Relaxed surfaces of Zn5Ni8Al2CdHg (I4mm)

Miller indices refer to the conventional cell with roughly a = 2.9 Å, c = 50.7 Å. A slab's termination, or an adsorbate's site, needn't be the most stable one. Unless it was free, the lattice is the bulk crystal's, which may come from another functional.

A (1 0 13) slab (10 Al, 5 Cd, 5 Hg, 40 Ni and 25 Zn atoms), relaxed in r2SCAN with the first 31 atoms held:
85
Lattice="2.9065 0 0 -1.4532 31.5779 0 0 0 25.7599" pbc="T T F"
Ni 1.453 4.643 10.829
Zn 1.453 24.163 10.893
Zn 0 2.655 11.158
Ni 0 22.194 11.237
Ni 1.453 0.689 11.504
Zn 1.453 20.228 11.583
Zn 1.453 30.299 11.848
Ni 0 18.239 11.911
Al 1.453 16.26 12.247
Ni 0 28.33 12.192
Ni 1.453 6.807 12.444
Cd 0 9.125 12.361
Zn 1.453 26.362 12.535
Ni 0 14.337 12.625
Hg 1.453 11.967 12.67
Al 0 4.886 12.823
Ni 0 24.394 12.88
Ni 1.453 2.905 13.158
Zn 1.453 22.424 13.222
Zn 0 0.916 13.487
Ni 0 20.455 13.566
Ni 0 30.528 13.833
Zn 1.453 18.489 13.912
Ni 0 16.5 14.24
Zn 1.453 28.56 14.177
Ni 0 26.591 14.52
Al 1.453 14.521 14.576
Cd 0 7.386 14.69
Ni 1.453 5.068 14.773
Zn 1.453 24.623 14.864
Ni 0 12.598 14.954
Zn 0 1.85 7.303
Cd 0 12.395 7.304
Hg 1.453 15.364 7.462
Ni 0 21.362 7.475
Al 1.453 19.45 7.579
Ni 0 31.551 7.731
Zn 1.453 29.577 7.769
Ni 1.453 10.205 8.043
Ni 0 17.547 8.081
Al 0 8.278 8.155
Zn 1.453 25.727 8.423
Ni 0 27.706 8.387
Ni 1.453 6.366 8.618
Zn 0 4.377 8.695
Ni 0 23.824 8.956
Ni 1.453 2.434 9.179
Zn 1.453 21.896 9.28
Zn 0 0.409 9.594
Ni 0 19.854 9.6
Ni 0 30.005 9.834
Al 1.453 17.898 9.959
Ni 1.453 8.609 10.144
Cd 0 10.997 10.082
Hg 1.453 13.741 10.173
Ni 0 15.978 10.348
Zn 1.453 28.055 10.26
Al 0 6.641 10.506
Ni 0 26.087 10.505
Hg 1.453 10.079 14.964
Al 0 3.166 15.12
Ni 0 22.701 15.255
Ni 1.453 1.228 15.472
Zn 1.453 20.733 15.496
Zn 1.453 30.814 15.77
Ni 0 18.786 15.924
Zn 1.453 16.809 16.164
Ni 0 28.857 16.181
Zn 1.453 26.858 16.448
Ni 0 14.77 16.582
Ni 0 24.947 16.818
Al 1.453 12.818 16.947
Ni 1.453 3.443 16.998
Ni 0 10.904 17.013
Cd 0 5.682 17.222
Zn 1.453 23.054 17.34
Ni 0 21.085 17.368
Al 0 1.561 17.531
Ni 0 31.193 17.651
Hg 1.453 8.693 17.793
Ni 0 17.259 18.027
Zn 1.453 19.225 17.994
Ni 0 27.337 18.23
Zn 1.453 29.296 18.225
Zn 1.453 15.396 18.468
